Relaxed point defects in CdZn3Sn4N8 (P-4m2)

Each is one defect in a periodic cell, named by the atoms that it adds and removes. Nearby atoms may have rearranged, and its site needn't be the most stable one. Unless it was free, the lattice is the bulk crystal's, which may come from another functional.

Sn in place of one Cd atom (Cd3N32Sn17Zn12, charge +2), relaxed in r2SCAN+rVV10:
64
Lattice="-6.794 -6.794 0 6.794 -6.794 0 0 -6.794 9.5876" pbc="T T T"
Sn 0.002 -13.586 0.002
Zn -3.381 -6.797 0.034
Zn 3.384 -6.798 0.034
Zn 3.399 -3.399 -0.001
N -3.398 -8.512 1.147
N 3.399 -8.512 1.148
N -3.399 -5.078 1.146
N 3.4 -5.08 1.145
N 0.002 -11.893 1.195
N 0.003 -1.69 1.194
N 0.001 -8.634 1.261
N 0.002 -4.949 1.26
Sn -1.754 -11.867 2.409
Sn 1.757 -11.867 2.41
Sn -5.037 -8.513 2.411
Sn -1.72 -8.519 2.389
Sn 1.723 -8.518 2.39
Sn 5.043 -8.513 2.409
Sn -1.72 -5.068 2.388
Sn 1.724 -5.069 2.388
N -1.812 -13.587 3.526
N 1.812 -13.587 3.529
N -1.821 -6.793 3.509
N 1.82 -6.794 3.513
N -5.088 -10.182 3.628
N -1.7 -10.2 3.631
N 1.704 -10.198 3.63
N 5.092 -10.181 3.629
Zn 0.002 -16.974 4.786
Cd -0.002 -13.586 4.806
Zn -3.395 -10.192 4.792
Zn 0.002 -10.199 4.792
Zn 3.399 -10.191 4.792
Zn -3.387 -6.795 4.799
Cd -0.002 -6.792 4.772
Zn 3.388 -6.795 4.802
N -3.406 -11.884 5.958
N 3.406 -11.884 5.956
N -3.389 -8.498 5.956
N 3.389 -8.499 5.958
N 0 -15.403 6.074
N 0.001 -11.771 6.077
N 0.001 -8.597 6.061
N 0 -4.987 6.059
Sn -1.724 -15.309 7.197
Sn 1.727 -15.309 7.197
Sn -1.724 -11.865 7.197
Sn 1.729 -11.867 7.198
Sn -5.071 -11.831 7.176
Sn 5.073 -11.834 7.176
Sn -1.722 -8.549 7.176
Sn 1.724 -8.549 7.177
N -1.849 -13.587 8.325
N 1.848 -13.589 8.328
N -1.715 -16.987 8.439
N 1.717 -16.986 8.44
N -5.099 -13.587 8.396
N 5.103 -13.588 8.395
N -1.715 -10.188 8.44
N 1.717 -10.189 8.439
Zn 0.002 -16.963 9.553
Cd 0 -13.586 9.583
Zn -3.396 -10.192 9.586
Zn 0.002 -10.205 9.552

Sn in place of one Zn atom (Cd4N32Sn17Zn11, charge +2), loosely relaxed in r2SCAN+rVV10:
64
Lattice="-6.794 -6.794 0 6.794 -6.794 0 0 -6.794 9.5876" pbc="T T T"
Zn -0.051 -10.189 0.011
Zn 0.062 -3.395 0.014
N -3.395 -8.511 1.148
N 3.398 -5.083 1.147
N 3.4 -8.501 1.178
N -3.394 -5.09 1.176
N 0.005 -11.774 1.268
N 0.006 -8.605 1.268
N 0.001 -4.98 1.269
N 0 -1.811 1.269
Sn -1.73 -11.855 2.391
Sn 1.685 -11.877 2.446
Sn -5.059 -8.528 2.393
Sn -1.729 -8.529 2.391
Sn 1.684 -8.506 2.448
Sn 5.116 -8.507 2.447
Sn -1.678 -5.082 2.445
Sn 1.736 -5.061 2.393
N -1.827 -13.575 3.526
N 1.828 -13.602 3.528
N -1.824 -6.808 3.523
N 1.829 -6.781 3.53
N -5.08 -10.191 3.637
N -1.709 -10.191 3.638
N 1.726 -10.192 3.649
N 5.073 -10.192 3.65
Zn -3.395 -13.596 4.81
Cd 0 -13.585 4.786
Zn 3.4 -13.585 4.805
Zn -3.394 -10.189 4.772
Zn -0.004 -10.189 4.778
Zn 3.399 -10.197 4.81
Cd 0 -6.793 4.787
Zn 0.009 -3.395 4.777
N -3.397 -11.861 5.933
N 3.398 -11.88 5.945
N -3.396 -8.519 5.934
N 3.397 -8.51 5.943
N -0.014 -15.407 6.053
N 0.015 -11.765 6.056
N 0.016 -8.614 6.055
N -0.014 -4.972 6.054
Sn 1.712 -15.268 7.133
Sn -5.082 -11.906 7.134
Sn -1.71 -11.905 7.135
Sn -1.709 -8.475 7.135
Sn -1.732 -15.321 7.189
Sn 1.736 -11.859 7.191
Sn 5.062 -11.858 7.19
Sn 1.737 -8.526 7.191
N -4.977 -13.584 8.314
N -1.817 -13.585 8.31
N 1.818 -13.593 8.316
N 4.977 -13.592 8.312
N -1.712 -16.986 8.435
N 1.701 -16.984 8.404
N -1.699 -10.19 8.408
N 1.717 -10.192 8.434
Zn -3.395 -13.649 9.569
Cd -0.001 -13.587 9.581
Zn 3.399 -13.542 9.573
Sn -3.396 -10.192 9.582
Zn 3.4 -10.194 9.585
Cd -0.001 -6.793 9.581

Zn in place of one Sn atom (Cd8N64Sn31Zn25, charge -2), relaxed in r2SCAN+rVV10:
128
Lattice="6.794 6.794 -9.5876 6.794 -6.794 -9.5876 -6.794 6.794 -9.5876" pbc="T T T"
N 4.977 6.805 -25.239
Zn 3.402 3.402 -23.966
Zn 6.806 3.411 -23.985
Zn 3.409 6.801 -23.968
N 3.4 5.088 -22.818
N 3.398 8.512 -22.814
N 6.795 4.999 -22.711
Sn 1.73 1.729 -21.561
Sn 5.073 1.73 -21.565
Sn 8.523 1.73 -21.574
Sn 1.732 5.066 -21.569
Sn 5.077 5.071 -21.58
Sn 1.731 8.526 -21.57
N 1.818 6.798 -20.45
N 4.978 6.797 -20.449
N 1.719 3.404 -20.334
N 5.08 3.408 -20.336
N 8.508 3.403 -20.333
N 1.72 10.193 -20.328
Cd 6.788 0.019 -19.162
Zn 10.203 0.012 -19.165
Zn 6.79 3.391 -19.177
Cd 0.01 6.793 -19.162
Zn 3.396 6.785 -19.16
Zn 0.008 10.205 -19.177
Zn 3.389 0.047 -19.127
Cd 0.041 0.065 -19.108
Zn 0.015 3.368 -19.146
Zn 3.389 3.355 -19.136
N 3.379 1.713 -18.026
N 10.187 1.719 -18.014
N 3.397 5.083 -18.026
N 3.402 8.508 -18.026
N 6.79 1.825 -17.884
N 0.03 1.851 -17.879
N 0 4.992 -17.906
N 6.797 4.983 -17.902
N 0.001 8.619 -17.906
N 0.009 11.771 -17.906
Sn 1.736 -1.666 -16.755
Sn -1.672 1.738 -16.801
Zn 1.737 1.737 -16.781
Sn 4.996 1.728 -16.8
Sn 8.521 1.731 -16.78
Sn 1.727 4.99 -16.755
Sn 5.059 5.058 -16.779
Sn 1.73 8.523 -16.776
N 1.844 0.037 -15.674
N 5.004 0.001 -15.65
N 8.612 0.001 -15.65
N -1.812 6.803 -15.653
N 1.819 6.786 -15.675
N 4.989 6.797 -15.656
N -1.723 3.405 -15.527
N 1.716 3.371 -15.528
N 5.086 3.397 -15.531
N 8.51 3.402 -15.53
N -1.714 10.199 -15.537
N 1.72 10.192 -15.545
Zn 3.394 -3.392 -14.385
Cd 0.062 0.04 -14.441
Zn 3.369 0.014 -14.415
Cd 6.794 0.011 -14.382
Zn -3.392 3.399 -14.384
Zn 0.047 3.386 -14.436
Zn 3.359 3.387 -14.419
Zn 6.787 3.397 -14.397
Zn -3.391 6.796 -14.372
Cd 0.019 6.788 -14.388
Zn 3.391 6.789 -14.385
N 3.405 -1.708 -13.228
N 3.407 1.717 -13.222
N -3.395 5.082 -13.226
N 3.409 5.081 -13.223
N -3.394 8.512 -13.226
N 3.403 8.507 -13.227
N 6.798 -1.811 -13.108
N -0.003 1.826 -13.106
N 6.799 1.825 -13.103
N 0 4.972 -13.111
N 6.798 4.974 -13.106
N 0.003 8.615 -13.115
Sn 5.071 -5.065 -11.971
Sn 1.727 -1.723 -12
Sn 5.067 -1.727 -11.984
Sn -1.72 1.73 -11.989
Sn 1.728 1.73 -11.998
Sn 5.068 1.733 -11.985
Sn -5.064 5.074 -11.978
Sn -1.719 5.073 -11.985
Sn 1.729 5.071 -11.994
Sn 5.072 5.076 -11.976
N 1.814 0.002 -10.864
N 4.99 0.004 -10.859
N -4.974 6.793 -10.863
N -1.814 6.794 -10.862
N 1.814 6.797 -10.857
N 5.004 6.797 -10.847
N 5.082 -3.39 -10.742
N -1.716 3.398 -10.742
N 1.719 3.4 -10.744
N 5.087 3.401 -10.737
Zn 3.401 -3.399 -9.584
Cd 0 -0.001 -9.589
Zn 3.401 0 -9.586
Zn -3.395 3.404 -9.58
Zn 0.002 3.403 -9.602
Zn 3.401 3.404 -9.589
N 3.398 -1.707 -8.434
N 3.398 1.717 -8.437
N -3.389 5.078 -8.442
N 3.403 5.084 -8.434
N 0.005 1.821 -8.319
N 0.008 4.977 -8.317
Sn 1.729 -1.726 -7.19
Sn 5.078 -1.73 -7.188
Sn -1.725 1.73 -7.193
Sn 1.73 1.731 -7.192
Sn 5.073 1.735 -7.191
Sn -1.73 5.079 -7.195
Sn 1.733 5.073 -7.192
Sn 5.084 5.086 -7.192
N 1.815 0.005 -6.064
N -1.71 3.399 -5.949
N 1.717 3.399 -5.946
Cd -0.001 0 -4.785
Zn -0.001 3.401 -4.799
N 0.002 1.821 -3.519
